Relaxed point defects in CdAlBiTe (Pmn21)

Each is one defect in a periodic cell, named by the atoms that it adds and removes. Nearby atoms may have rearranged, and its site needn't be the most stable one. Unless it was free, the lattice is the bulk crystal's, which may come from another functional.

One Te vacancy (Al12Bi12Cd12Te11, charge +2), relaxed in r2SCAN:
47
Lattice="0 9.1214 -6.4859 0 9.1214 6.4859 13.6104 0 0" pbc="T T T"
Bi 2.269 10.081 -5.05
Bi 11.345 10.08 -5.049
Bi 6.806 10.234 -4.98
Cd 2.76 12.387 -3.546
Cd 10.855 12.386 -3.544
Al 6.805 8.018 -3.381
Al 2.349 7.981 -3.275
Al 11.261 7.981 -3.273
Cd 6.807 12.403 -3.124
Bi 0 8.037 -1.827
Bi 4.601 8.025 -1.742
Bi 9.007 8.025 -1.742
Te 0.002 3.431 -1.428
Te 4.527 3.39 -1.445
Te 9.088 3.387 -1.445
Te 4.527 12.529 -1.396
Te 9.086 12.529 -1.397
Al 0.001 1.146 -0.112
Al 4.57 1.104 -0.095
Al 9.043 1.101 -0.094
Al 4.581 10.205 -0.11
Al 9.031 10.204 -0.11
Cd 4.55 5.83 0.066
Cd 9.052 5.828 0.064
Cd 13.609 5.87 0.059
Cd 4.56 15.003 0.079
Cd 9.047 15.003 0.078
Al 0.001 9.735 0.246
Cd 13.608 15.49 0.347
Bi 2.349 10.215 1.515
Bi 6.806 10.231 1.505
Bi 11.263 10.214 1.514
Te 6.802 5.698 1.796
Te 2.262 5.783 1.785
Te 11.342 5.781 1.783
Te 2.297 14.829 1.809
Te 6.804 14.828 1.804
Te 11.31 14.829 1.81
Al 6.805 8.006 3.098
Al 2.349 8.034 3.211
Al 11.263 8.032 3.209
Cd 6.807 12.404 3.349
Cd 2.252 12.395 3.353
Cd 11.363 12.393 3.352
Bi 4.609 8.045 4.741
Bi 9.002 8.044 4.74
Bi 0 8.126 4.654

One Te vacancy (Al12Bi12Cd12Te11, charge -2), relaxed in r2SCAN:
47
Lattice="0 9.1214 -6.4859 0 9.1214 6.4859 13.6104 0 0" pbc="T T T"
Bi 6.801 10.217 -4.989
Bi 2.225 10.313 -4.868
Bi 11.464 10.489 -4.751
Al 2.204 7.905 -3.491
Al 11.42 8.082 -3.358
Al 6.788 8.016 -3.3
Cd 6.736 12.432 -3.16
Cd 11.995 12.733 -2.55
Cd 1.469 11.822 -2.328
Bi 4.454 7.971 -1.784
Bi 9.111 8.084 -1.783
Bi 0.054 7.893 -1.746
Te 9.116 12.553 -1.557
Te 0.023 3.375 -1.468
Te 4.528 3.405 -1.456
Te 9.13 3.407 -1.466
Te 4.379 12.446 -1.524
Cd 13.107 14.492 -0.645
Al 0.322 10.301 -0.411
Al 4.547 10.205 -0.11
Al 9.145 10.314 -0.123
Al -0.001 1.112 -0.024
Al 4.475 1.126 -0.028
Cd 4.476 14.868 0.046
Cd 9.092 14.985 -0.021
Al 9.192 1.183 0.053
Cd 9.098 5.885 0.052
Cd 0.045 5.772 0.173
Cd 4.397 5.838 0.172
Bi 11.57 10.334 1.242
Bi 2.313 10.137 1.512
Bi 6.851 10.2 1.451
Te 2.038 14.78 1.532
Te 6.807 14.87 1.745
Te 11.368 14.923 1.72
Te 6.799 5.798 1.813
Te 11.325 5.774 1.829
Te 2.208 5.517 2.018
Al 11.463 8.163 3.021
Al 2.243 7.927 3.16
Al 6.84 8.085 3.239
Cd 11.397 12.434 3.206
Cd 2.276 12.461 3.217
Cd 6.823 12.403 3.289
Bi 9.209 8.178 4.722
Bi 4.512 8.045 4.769
Bi 13.601 8.056 4.764

One Te vacancy (Al12Bi12Cd12Te11, charge +1, atomic moments summing to 0.4 μB), relaxed in r2SCAN:
47
Lattice="0 9.1214 -6.4859 0 9.1214 6.4859 13.6104 0 0" pbc="T T T"
Bi 2.253 10.069 -5.027
Bi 11.359 10.067 -5.028
Bi 6.805 10.2 -4.971
Cd 2.663 12.346 -3.443
Cd 10.943 12.347 -3.449
Al 2.277 7.948 -3.259
Al 11.331 7.949 -3.257
Al 6.804 8.004 -3.325
Cd 6.804 12.391 -3.138
Bi -0.001 8.048 -1.73
Bi 4.56 8.057 -1.734
Bi 9.046 8.057 -1.734
Te 0.001 3.422 -1.455
Te 4.522 3.386 -1.435
Te 9.091 3.384 -1.432
Te 4.539 12.521 -1.381
Te 9.071 12.52 -1.383
Al 0.005 10.373 -0.245
Al 4.556 1.102 -0.077
Al 9.055 1.099 -0.076
Al 0.001 1.158 -0.114
Al 4.529 10.212 -0.037
Al 9.087 10.211 -0.037
Cd 4.542 5.848 0.063
Cd 9.064 5.848 0.062
Cd 13.609 5.85 0.077
Cd 4.554 15.011 0.085
Cd 9.057 15.008 0.082
Cd 13.609 15.441 0.35
Bi 2.208 10.175 1.44
Bi 11.409 10.177 1.437
Bi 6.808 10.2 1.504
Te 2.26 5.739 1.808
Te 6.804 5.705 1.802
Te 11.346 5.741 1.807
Te 2.3 14.799 1.822
Te 6.806 14.829 1.821
Te 11.308 14.8 1.824
Al 6.805 8.004 3.139
Al 2.31 8.033 3.165
Al 11.302 8.036 3.165
Cd 2.273 12.303 3.316
Cd 11.339 12.303 3.315
Cd 6.808 12.369 3.35
Bi 0 8.114 4.674
Bi 4.562 8.053 4.732
Bi 9.049 8.053 4.731

One Te vacancy (Al12Bi12Cd12Te11, charge -3, atomic moments summing to 0.5 μB), relaxed in r2SCAN:
47
Lattice="0 9.1214 -6.4859 0 9.1214 6.4859 13.6104 0 0" pbc="T T T"
Bi 6.804 10.217 -5.003
Bi 2.211 10.402 -4.808
Bi 11.446 10.456 -4.76
Al 2.187 7.963 -3.473
Al 11.418 8.019 -3.419
Al 6.798 8.027 -3.291
Cd 6.779 12.433 -3.174
Cd 1.571 12.101 -2.18
Cd 12.029 12.388 -2.237
Bi 0.015 7.872 -1.752
Bi 4.454 8.016 -1.791
Bi 9.133 8.06 -1.785
Te 0.01 3.38 -1.476
Te 4.504 3.401 -1.465
Te 9.127 3.407 -1.463
Te 4.457 12.487 -1.513
Te 9.109 12.519 -1.533
Cd 13.422 14.389 -0.733
Al 0.104 10.406 -0.641
Al 4.495 10.235 -0.092
Al 9.121 10.279 -0.097
Al 0.011 1.118 -0.016
Al 4.435 1.131 0
Al 9.2 1.157 0.038
Cd 4.484 14.935 0.023
Cd 9.11 14.967 -0.01
Cd 4.404 5.864 0.132
Cd 9.18 5.886 0.096
Cd 0.01 5.76 0.193
Bi 11.536 10.268 1.281
Bi 2.145 10.183 1.374
Bi 6.811 10.195 1.457
Te 2.083 14.826 1.564
Te 11.442 14.884 1.636
Te 6.807 14.88 1.75
Te 6.805 5.796 1.784
Te 11.352 5.668 1.932
Te 2.235 5.584 1.986
Al 2.2 8.015 3.102
Al 11.453 8.094 3.053
Al 6.82 8.073 3.232
Cd 2.256 12.43 3.177
Cd 11.38 12.436 3.18
Cd 6.815 12.405 3.294
Bi 4.473 8.099 4.73
Bi 9.18 8.15 4.718
Bi 0.002 8.05 4.782

One Bi vacancy (Al12Bi11Cd12Te12, charge +3), relaxed in r2SCAN:
47
Lattice="0 9.1214 -6.4859 0 9.1214 6.4859 13.6104 0 0" pbc="T T T"
Bi 2.389 10.168 -5.002
Bi 6.803 10.182 -4.989
Bi 11.219 10.165 -5.002
Al 2.292 8.03 -3.283
Al 6.804 8.01 -3.322
Al 11.314 8.026 -3.284
Cd 2.356 12.369 -3.162
Cd 6.803 12.399 -3.221
Cd 11.25 12.365 -3.16
Bi 13.608 8.038 -1.808
Bi 9.055 8.048 -1.741
Bi 4.551 8.051 -1.742
Te 0 3.429 -1.473
Te 4.594 3.442 -1.451
Te 4.581 12.496 -1.461
Te 9.025 12.495 -1.46
Te 13.609 12.459 -1.527
Te 9.019 3.442 -1.45
Al 4.61 1.171 -0.14
Al 8.997 1.172 -0.14
Al -0.001 10.17 -0.138
Al 4.565 10.227 -0.085
Al 9.04 10.226 -0.085
Cd 13.608 5.911 0.04
Cd 4.593 14.88 0.038
Cd 9.014 14.882 0.035
Cd 4.562 5.861 0.072
Cd 9.049 5.86 0.074
Al -0.001 1.595 0.378
Cd 13.608 14.302 0.549
Bi 6.803 10.196 1.504
Bi 2.243 10.304 1.456
Bi 11.363 10.302 1.454
Te 2.243 5.708 1.796
Te 6.805 5.729 1.802
Te 11.366 5.707 1.799
Te 2.368 14.865 1.82
Te 6.804 14.862 1.789
Te 11.237 14.861 1.82
Al 2.809 8.036 2.797
Al 10.796 8.036 2.795
Al 6.802 8.012 3.145
Cd 6.807 12.413 3.26
Cd 2.349 12.42 3.379
Cd 11.263 12.416 3.379
Bi 4.594 8.031 4.802
Bi 9.01 8.033 4.8

One Bi vacancy (Al12Bi11Cd12Te12, charge -3), relaxed in r2SCAN:
47
Lattice="0 9.1214 -6.4859 0 9.1214 6.4859 13.6104 0 0" pbc="T T T"
Bi 2.01 10.122 -5.224
Bi 11.595 10.118 -5.225
Bi 6.806 10.236 -4.925
Al 2.199 8.015 -3.431
Al 11.407 8.012 -3.43
Cd 11.47 12.333 -3.352
Al 6.803 8.02 -3.251
Cd 2.14 12.336 -3.349
Cd 6.808 12.379 -3.02
Bi 4.451 8.023 -1.753
Bi 9.155 8.022 -1.752
Bi 13.608 8.011 -1.715
Te 13.609 3.423 -1.454
Te 4.463 3.385 -1.429
Te 9.145 3.386 -1.425
Te 4.409 12.446 -1.433
Te 9.204 12.443 -1.429
Te -0.001 12.486 -1.427
Cd 13.605 15.542 -1.028
Al 4.491 1.085 0.014
Al 9.116 1.082 0.012
Al 4.427 10.173 0.017
Al 9.186 10.17 0.019
Al 13.608 10.212 -0.014
Cd 4.5 14.975 0.087
Cd 9.107 14.974 0.088
Cd 4.41 5.84 0.15
Cd 9.191 5.842 0.155
Cd 13.608 5.83 0.192
Bi 6.806 10.188 1.494
Te 2.065 14.923 1.579
Te 11.54 14.919 1.582
Bi 2.187 10.05 1.7
Bi 11.425 10.045 1.705
Te 6.8 5.713 1.818
Te 6.802 14.833 1.836
Te 2.217 5.886 2.01
Te 11.388 5.884 2.011
Al 6.802 8.013 3.196
Cd 2.18 12.52 3.166
Cd 11.425 12.518 3.169
Cd 6.805 12.372 3.402
Al 1.82 8.118 3.915
Al 11.789 8.109 3.922
Bi 4.528 8.074 4.761
Bi 9.077 8.071 4.76
Al 0 9.772 5.45

One Bi vacancy (Al12Bi11Cd12Te12, charge +1), relaxed in r2SCAN:
47
Lattice="0 9.1214 -6.4859 0 9.1214 6.4859 13.6104 0 0" pbc="T T T"
Bi 6.801 10.172 -5.021
Bi 2.3 10.222 -4.914
Bi 11.309 10.229 -4.905
Al 2.313 7.956 -3.339
Al 6.801 7.999 -3.314
Al 11.288 7.957 -3.338
Cd 6.804 12.34 -3.173
Cd 2.165 12.34 -2.998
Cd 11.446 12.35 -2.992
Bi 13.606 7.971 -1.823
Bi 4.541 7.998 -1.729
Bi 9.062 7.998 -1.729
Te 4.509 3.389 -1.502
Te 9.102 3.394 -1.495
Te 13.609 3.168 -1.403
Te 4.553 12.467 -1.433
Te 9.054 12.469 -1.432
Te 0.003 12.614 -1.236
Al 0.001 10.174 -0.213
Al 4.506 1.143 -0.078
Al 9.102 1.148 -0.069
Al 4.543 10.184 -0.063
Al 9.068 10.186 -0.064
Cd 13.608 5.77 -0.014
Cd 13.596 16.43 -0.034
Al 13.606 0.885 0.076
Cd 4.56 5.784 0.076
Cd 9.052 5.79 0.082
Cd 4.462 14.84 0.154
Cd 9.135 14.843 0.152
Bi 2.211 10.247 1.465
Bi 6.806 10.158 1.521
Bi 11.401 10.252 1.465
Te 2.067 14.897 1.651
Te 11.528 14.896 1.651
Te 2.234 5.645 1.819
Te 6.805 5.694 1.84
Te 11.375 5.653 1.824
Te 6.801 14.84 1.784
Al 2.79 7.984 2.822
Al 10.827 7.993 2.829
Al 6.809 7.989 3.2
Cd 6.808 12.391 3.296
Cd 2.199 12.49 3.28
Cd 11.405 12.493 3.282
Bi 4.582 7.982 4.848
Bi 9.033 7.99 4.851

One Bi vacancy (Al12Bi11Cd12Te12, charge -1), relaxed in r2SCAN:
47
Lattice="0 9.1214 -6.4859 0 9.1214 6.4859 13.6104 0 0" pbc="T T T"
Bi 1.898 9.997 -5.286
Bi 11.289 10.244 -4.956
Bi 6.684 10.216 -4.94
Al 2.171 7.949 -3.431
Al 11.325 7.985 -3.362
Al 6.781 8.003 -3.271
Cd 2.058 12.168 -3.315
Cd 11.471 12.518 -3.153
Cd 6.762 12.352 -3.035
Bi 4.441 8.011 -1.784
Bi 9.099 8.007 -1.71
Bi 13.574 8.002 -1.734
Te 4.465 3.306 -1.493
Te 13.489 3.307 -1.435
Te 9.131 3.468 -1.384
Te 4.368 12.376 -1.446
Te 9.123 12.488 -1.417
Te 0.059 12.581 -1.341
Cd 0.872 15.953 -1.038
Al 13.605 10.218 -0.065
Al 4.394 1.024 -0.049
Al 8.981 1.166 0.005
Cd 4.61 5.771 0
Al 4.454 10.123 0.015
Al 9.122 10.194 -0.02
Cd 4.499 14.839 0.122
Cd 9.132 14.97 0.142
Cd 13.569 5.82 0.156
Cd 9.245 5.905 0.267
Bi 6.807 10.195 1.506
Bi 11.387 10.26 1.605
Te 2.063 14.835 1.617
Te 11.582 15.008 1.555
Te 2.347 5.577 1.748
Bi 2.17 10.005 1.669
Te 6.846 5.681 1.837
Te 6.811 14.819 1.827
Te 11.516 6.06 2.166
Al 6.893 8.003 3.159
Cd 11.339 12.67 3.163
Al 2.345 7.725 3.333
Cd 2.122 12.402 3.26
Cd 6.841 12.381 3.391
Al 11.612 8.462 3.749
Bi 4.682 7.944 4.787
Bi 9.074 8.103 4.833
Al 13.073 9.833 5.893

One Bi vacancy (Al12Bi11Cd12Te12, charge +2, atomic moments summing to 0.5 μB), loosely relaxed in r2SCAN:
47
Lattice="0 9.1214 -6.4859 0 9.1214 6.4859 13.6104 0 0" pbc="T T T"
Bi 6.803 10.172 -5.036
Bi 2.405 10.174 -4.906
Bi 11.206 10.175 -4.902
Al 6.802 7.99 -3.351
Al 2.362 7.92 -3.286
Al 11.242 7.918 -3.286
Cd 6.804 12.351 -3.203
Cd 2.161 12.349 -3.006
Cd 11.45 12.351 -3.002
Bi 13.607 7.971 -1.848
Bi 4.588 8.003 -1.709
Bi 9.015 8.002 -1.708
Te 4.515 3.4 -1.523
Te 9.099 3.402 -1.521
Te 4.556 12.461 -1.468
Te 9.052 12.461 -1.469
Te 0 3.213 -1.402
Te 0.001 12.609 -1.256
Al -0.001 10.177 -0.25
Al 4.555 1.138 -0.152
Al 9.055 1.141 -0.149
Al 4.554 10.203 -0.069
Al 9.052 10.203 -0.069
Cd -0.001 5.798 -0.014
Cd 4.559 5.776 0.073
Cd 9.05 5.777 0.076
Cd 4.497 14.837 0.1
Cd 9.102 14.842 0.093
Al -0.001 1.143 0.276
Cd 13.604 16.56 0.58
Bi 2.204 10.233 1.426
Bi 11.405 10.235 1.425
Bi 6.803 10.166 1.516
Te 2.138 14.873 1.68
Te 11.46 14.873 1.675
Te 2.233 5.63 1.792
Te 11.375 5.631 1.793
Te 6.803 5.688 1.818
Te 6.802 14.832 1.763
Al 2.798 7.973 2.774
Al 10.81 7.976 2.772
Al 6.802 7.981 3.165
Cd 2.215 12.422 3.282
Cd 6.808 12.393 3.279
Cd 11.396 12.425 3.279
Bi 4.573 7.973 4.806
Bi 9.033 7.979 4.803

One Bi vacancy (Al12Bi11Cd12Te12, charge -2, atomic moments summing to 0.4 μB), loosely relaxed in r2SCAN:
47
Lattice="0 9.1214 -6.4859 0 9.1214 6.4859 13.6104 0 0" pbc="T T T"
Bi 1.963 10.068 -5.233
Bi 11.36 10.214 -5
Bi 6.728 10.227 -4.94
Al 2.177 7.965 -3.437
Al 11.35 7.978 -3.368
Al 6.788 8.017 -3.262
Cd 2.098 12.231 -3.28
Cd 11.46 12.459 -3.189
Cd 6.804 12.354 -3.017
Bi 4.444 8.019 -1.778
Bi 9.113 8.01 -1.717
Bi 13.592 8.037 -1.723
Te 4.465 3.334 -1.495
Te 9.128 3.407 -1.419
Te 13.534 3.413 -1.445
Te 4.404 12.405 -1.424
Te 9.16 12.456 -1.37
Te 0.031 12.608 -1.347
Cd 0.345 15.965 -1.325
Al 4.429 1.06 -0.035
Al 9.027 1.115 -0.001
Cd 4.579 5.786 0.028
Al 4.448 10.138 0.019
Al 9.178 10.156 0.039
Al 13.606 10.248 -0.046
Cd 4.461 14.888 0.136
Cd 9.105 14.975 0.144
Cd 9.219 5.842 0.188
Cd 13.574 5.852 0.163
Bi 6.812 10.169 1.501
Te 2.004 14.892 1.564
Te 11.552 14.968 1.58
Bi 2.182 10.033 1.679
Bi 11.446 10.11 1.706
Te 2.338 5.652 1.791
Te 6.844 5.681 1.833
Te 6.787 14.826 1.842
Te 11.429 5.938 2.053
Al 6.88 7.995 3.182
Cd 2.133 12.486 3.196
Cd 11.362 12.589 3.15
Al 2.266 7.79 3.449
Cd 6.824 12.363 3.374
Al 11.75 8.218 3.904
Bi 4.664 7.979 4.798
Bi 9.099 8.069 4.804
Al 13.243 9.94 5.874

One Bi vacancy (Al12Bi11Cd12Te12, charge -4, atomic moments summing to 0.4 μB), relaxed in r2SCAN:
47
Lattice="0 9.1214 -6.4859 0 9.1214 6.4859 13.6104 0 0" pbc="T T T"
Bi 2.051 10.134 -5.156
Bi 11.557 10.134 -5.156
Bi 6.804 10.198 -4.981
Al 2.217 8.018 -3.385
Al 11.39 8.018 -3.385
Al 6.803 8.018 -3.27
Cd 2.164 12.359 -3.312
Cd 11.449 12.361 -3.314
Cd 6.806 12.388 -3.117
Bi 4.481 8.037 -1.731
Bi 9.126 8.037 -1.731
Bi 13.609 8.032 -1.699
Te 13.608 3.335 -1.445
Te 4.483 3.373 -1.429
Te 9.125 3.373 -1.429
Te 4.458 12.482 -1.446
Te 9.154 12.481 -1.445
Te 0.001 12.564 -1.43
Cd 13.606 15.606 -0.725
Al 4.47 1.032 -0.032
Al 9.138 1.032 -0.031
Al 4.439 10.215 0.011
Al 9.17 10.214 0.011
Al 13.608 10.282 -0.048
Cd 4.48 15.062 0.047
Cd 9.125 15.061 0.047
Cd 13.609 5.763 0.114
Cd 4.415 5.831 0.151
Cd 9.187 5.832 0.151
Bi 6.805 10.15 1.511
Bi 2.186 10.037 1.646
Bi 11.424 10.035 1.648
Te 2.111 14.903 1.658
Te 11.493 14.903 1.659
Te 6.801 5.753 1.821
Te 6.802 14.853 1.796
Te 2.193 5.849 1.952
Te 11.412 5.851 1.95
Cd 2.188 12.454 3.19
Cd 11.418 12.454 3.19
Al 6.804 8.019 3.328
Cd 6.804 12.37 3.354
Al 1.458 8.095 3.834
Al 12.149 8.092 3.836
Bi 4.337 8.084 4.641
Bi 9.27 8.084 4.641
Al 0 9.665 5.651

One Al vacancy (Al11Bi12Cd12Te12, charge -3), loosely relaxed in r2SCAN:
47
Lattice="0 9.1214 -6.4859 0 9.1214 6.4859 13.6104 0 0" pbc="T T T"
Bi 1.921 10.155 -5.191
Bi 11.688 10.16 -5.191
Bi 6.804 10.18 -5.024
Al 2.251 8.131 -3.377
Al 11.356 8.135 -3.379
Al 6.803 8.041 -3.288
Cd 2.264 12.195 -3.252
Cd 11.343 12.202 -3.253
Cd 6.804 12.361 -3.179
Bi 4.505 8.042 -1.744
Bi 9.102 8.046 -1.745
Bi 13.608 8.057 -1.737
Te -0.001 12.528 -1.451
Te 13.607 3.287 -1.375
Te 4.508 3.351 -1.436
Te 9.098 3.355 -1.434
Te 4.518 12.504 -1.445
Te 9.09 12.507 -1.445
Cd -0.001 5.753 -0.053
Al 4.51 10.221 -0.054
Al 9.099 10.224 -0.053
Al 13.608 10.25 -0.076
Cd 13.607 15.092 -0.096
Al 4.394 1.09 0.064
Al 9.214 1.092 0.065
Cd 4.486 5.818 0.071
Cd 9.12 5.822 0.071
Cd 4.492 15.005 0.058
Cd 9.11 15.009 0.055
Bi 2.256 10.189 1.536
Bi 6.804 10.183 1.507
Bi 11.351 10.195 1.537
Te 2.232 5.677 1.804
Te 6.802 5.743 1.801
Te 11.374 5.682 1.804
Te 2.23 14.885 1.793
Te 6.803 14.861 1.799
Te 11.372 14.887 1.792
Al 2.125 7.955 3.197
Al 6.803 8.019 3.235
Al 11.485 7.96 3.198
Cd 2.143 12.447 3.337
Cd 6.804 12.387 3.348
Cd 11.46 12.455 3.338
Bi 4.477 8.095 4.729
Bi 9.129 8.099 4.728
Bi 0 8.373 4.88

One Al vacancy (Al11Bi12Cd12Te12, charge -2, atomic moments summing to 0.6 μB), relaxed in r2SCAN:
47
Lattice="0 9.1214 -6.4859 0 9.1214 6.4859 13.6104 0 0" pbc="T T T"
Bi 1.948 10.107 -5.244
Bi 11.663 10.108 -5.245
Bi 6.804 10.183 -4.988
Al 2.248 8.096 -3.398
Al 11.354 8.099 -3.399
Al 6.802 8.021 -3.286
Cd 2.23 12.239 -3.331
Cd 11.377 12.238 -3.332
Cd 6.805 12.37 -3.161
Bi 4.493 8.036 -1.754
Bi 9.112 8.035 -1.754
Bi 13.606 8.052 -1.765
Te -0.001 12.494 -1.49
Te 4.476 12.483 -1.493
Te 9.132 12.485 -1.492
Te 4.515 3.366 -1.421
Te 9.095 3.367 -1.418
Te 13.609 3.299 -1.32
Al -0.001 10.224 -0.082
Al 4.506 10.217 -0.069
Al 9.102 10.218 -0.07
Cd 13.607 5.785 -0.039
Cd 4.502 14.956 0.047
Cd 9.103 14.958 0.045
Cd 13.608 14.993 -0.028
Al 4.438 1.107 0.061
Al 9.171 1.107 0.063
Cd 4.477 5.831 0.089
Cd 9.124 5.833 0.091
Bi 2.254 10.242 1.534
Bi 6.804 10.209 1.487
Bi 11.354 10.243 1.534
Te 6.801 5.734 1.801
Te 2.211 5.762 1.849
Te 11.393 5.762 1.849
Te 6.803 14.846 1.791
Te 2.249 14.854 1.796
Te 11.355 14.855 1.794
Al 6.803 8.025 3.182
Al 2.246 8.059 3.231
Al 11.362 8.059 3.232
Cd 6.807 12.393 3.357
Cd 2.141 12.457 3.39
Cd 11.466 12.46 3.388
Bi 4.546 8.092 4.772
Bi 9.061 8.095 4.772
Bi 0 8.249 4.896

One interstitial Te atom (Al12Bi12Cd12Te13, charge -2), relaxed in r2SCAN:
49
Lattice="0 9.1214 -6.4859 0 9.1214 6.4859 13.6104 0 0" pbc="T T T"
Bi 2.219 10.331 -4.978
Bi 11.468 10.371 -4.935
Bi 6.752 10.355 -4.848
Al 6.842 8.039 -3.365
Al 2.329 8.101 -3.391
Al 11.361 8.096 -3.43
Cd 2.279 12.511 -3.103
Cd 11.463 12.58 -3.13
Cd 6.82 12.525 -3.001
Bi 0.037 8.157 -1.899
Bi 4.579 8.082 -1.795
Bi 9.134 8.136 -1.848
Te 0.064 3.257 -1.668
Te 4.569 3.398 -1.509
Te 9.084 3.414 -1.478
Te 9.152 12.583 -1.373
Te 0.041 12.526 -1.292
Te 4.47 12.425 -1.229
Cd 0.331 5.784 -0.431
Al 0.008 1.05 -0.165
Cd 9.699 5.866 -0.237
Cd 4.539 5.848 -0.058
Al 9.08 10.252 -0.084
Al 4.504 1.211 0.016
Al 4.551 10.131 0.037
Al 0.002 10.176 -0.037
Cd 4.524 15.05 0.042
Cd 0.004 15.08 0.102
Cd 9.106 15.135 0.09
Al 9.093 1.333 0.204
Bi 2.262 9.994 1.522
Bi 6.846 10.028 1.548
Bi 11.313 10.019 1.486
Te 12.012 5.625 1.556
Te 2.158 5.713 1.688
Te 6.806 14.845 1.796
Te 11.355 14.834 1.849
Te 2.281 14.882 1.817
Te 8.791 6.271 2.329
Te 5.47 5.657 2.535
Al 10.943 7.694 2.976
Cd 2.379 12.309 3.149
Cd 6.828 12.326 3.232
Cd 11.301 12.263 3.233
Al 6.883 7.806 3.255
Al 2.172 7.883 3.294
Bi 13.355 8.002 4.637
Bi 4.517 8.203 4.811
Bi 9.062 8.373 5.01

One interstitial Te atom (Al12Bi12Cd12Te13, charge -1, atomic moments summing to 0.6 μB), relaxed in r2SCAN:
49
Lattice="0 9.1214 -6.4859 0 9.1214 6.4859 13.6104 0 0" pbc="T T T"
Bi 2.221 10.302 -4.986
Bi 6.778 10.316 -4.907
Bi 11.498 10.339 -4.919
Al 6.841 8.041 -3.371
Al 2.308 8.086 -3.39
Al 11.378 8.069 -3.407
Cd 2.243 12.453 -3.096
Cd 11.451 12.537 -3.111
Cd 6.755 12.387 -2.974
Bi 0.043 8.123 -1.856
Bi 9.131 8.153 -1.859
Bi 4.568 8.122 -1.823
Te 0.062 3.308 -1.606
Te 4.555 3.374 -1.526
Te 9.097 3.394 -1.481
Te 9.124 12.574 -1.398
Te 0.029 12.523 -1.289
Te 4.449 12.454 -1.254
Cd 0.331 5.807 -0.288
Cd 9.617 5.872 -0.265
Al 0.017 1.065 -0.169
Cd 4.467 5.851 -0.168
Al 9.099 10.258 -0.089
Al 4.505 1.201 0.009
Al 4.53 10.153 0.022
Al 13.608 10.173 -0.037
Cd 4.544 15.046 0.057
Cd 0.008 15.075 0.097
Cd 9.105 15.082 0.103
Al 9.147 1.316 0.189
Bi 2.255 10.033 1.523
Bi 11.317 10.044 1.498
Bi 6.842 10.094 1.506
Te 11.892 5.634 1.611
Te 2.25 5.712 1.77
Te 6.811 14.846 1.805
Te 11.363 14.83 1.839
Te 2.287 14.882 1.8
Te 5.685 5.652 2.329
Te 8.675 6.211 2.314
Al 10.993 7.755 3.037
Cd 2.337 12.336 3.167
Cd 6.833 12.344 3.249
Cd 11.333 12.287 3.25
Al 2.204 7.926 3.283
Al 6.871 7.96 3.264
Bi 13.401 8.013 4.647
Bi 4.53 8.188 4.817
Bi 9.065 8.325 5.015

One interstitial Bi atom (Al12Bi13Cd12Te12, charge +1), loosely relaxed in r2SCAN:
49
Lattice="0 9.1214 -6.4859 0 9.1214 6.4859 13.6104 0 0" pbc="T T T"
Bi 11.398 9.916 -5.417
Bi 2.312 10.228 -5.081
Bi 6.837 10.206 -5.096
Al 2.313 8.078 -3.39
Al 6.721 8.09 -3.369
Al 11.357 8.106 -3.315
Cd 2.227 12.393 -3.247
Cd 6.855 12.376 -3.207
Bi 9.021 8.231 -1.883
Cd 11.265 12.348 -1.902
Bi 4.513 8.093 -1.764
Bi 0.055 8.184 -1.833
Te 9.041 3.413 -1.575
Te 13.603 3.424 -1.57
Te 4.544 3.399 -1.546
Te 4.511 12.506 -1.518
Te 0.259 12.563 -1.162
Te 8.594 12.587 -0.907
Al 9.028 1.048 -0.327
Al 0.156 1.131 -0.281
Al 4.567 1.142 -0.174
Cd 0.193 5.902 -0.155
Cd 9.005 5.985 -0.168
Al 4.53 10.254 -0.114
Cd 4.547 5.823 -0.039
Al 0.088 10.19 0.027
Al 8.979 10.157 0.05
Cd 4.553 14.882 0.087
Cd 0.032 15.137 0.162
Cd 9.057 15.224 0.214
Te 11.414 5.886 1.427
Bi 2.346 10.148 1.538
Bi 6.709 10.077 1.539
Bi 11.344 10.138 1.468
Te 2.303 5.696 1.72
Te 6.81 5.664 1.665
Te 2.299 14.885 1.817
Te 11.354 14.914 1.834
Te 6.771 14.903 1.852
Bi 10.133 3.284 2.072
Al 2.34 7.94 3.133
Al 6.662 7.87 3.11
Al 11.327 7.961 3.141
Cd 2.272 12.405 3.249
Cd 6.799 12.366 3.204
Cd 11.305 12.378 3.223
Bi 0.038 8.013 4.631
Bi 8.977 7.959 4.569
Bi 4.516 7.968 4.795

One interstitial Bi atom (Al12Bi13Cd12Te12, charge +3), relaxed in r2SCAN:
49
Lattice="0 9.1214 -6.4859 0 9.1214 6.4859 13.6104 0 0" pbc="T T T"
Bi 6.911 10.149 -4.88
Bi 11.134 10.147 -4.882
Bi 2.223 10.18 -4.909
Al 6.8 7.938 -3.274
Al 11.25 7.938 -3.275
Al 2.219 7.966 -3.259
Cd 11.288 12.405 -3.152
Cd 2.223 12.443 -3.095
Cd 6.768 12.406 -3.147
Bi 4.505 8.043 -1.764
Bi 13.544 8.037 -1.762
Bi 9.025 7.956 -1.691
Te 4.508 3.32 -1.462
Te 13.549 3.325 -1.462
Te 9.031 12.506 -1.46
Te 9.026 3.376 -1.413
Te 4.495 12.453 -1.443
Te 13.561 12.452 -1.444
Al 9.02 1.063 -0.158
Al 9.03 10.206 -0.153
Al 4.57 10.183 -0.059
Al 13.486 10.183 -0.061
Cd 4.552 5.822 -0.007
Cd 13.5 5.826 0.007
Al 4.685 1.056 0.083
Al 13.365 1.061 0.091
Cd 9.032 5.788 0.146
Cd 13.475 14.845 0.105
Cd 4.553 14.853 0.09
Cd 9.014 14.896 0.092
Bi 2.222 10.069 1.437
Bi 6.823 10.226 1.465
Bi 11.236 10.226 1.469
Te 2.226 5.538 1.635
Te 2.214 14.948 1.676
Te 6.727 5.692 1.799
Te 11.33 5.7 1.809
Te 6.764 14.808 1.818
Te 11.265 14.804 1.821
Al 2.231 7.721 3.02
Al 6.853 8.028 3.046
Cd 2.233 12.569 3.047
Al 11.204 8.035 3.06
Cd 6.807 12.367 3.317
Cd 11.245 12.364 3.321
Bi 4.596 7.916 4.708
Bi 13.462 7.906 4.714
Bi 9.024 7.965 4.746
Bi 2.208 10.047 4.819
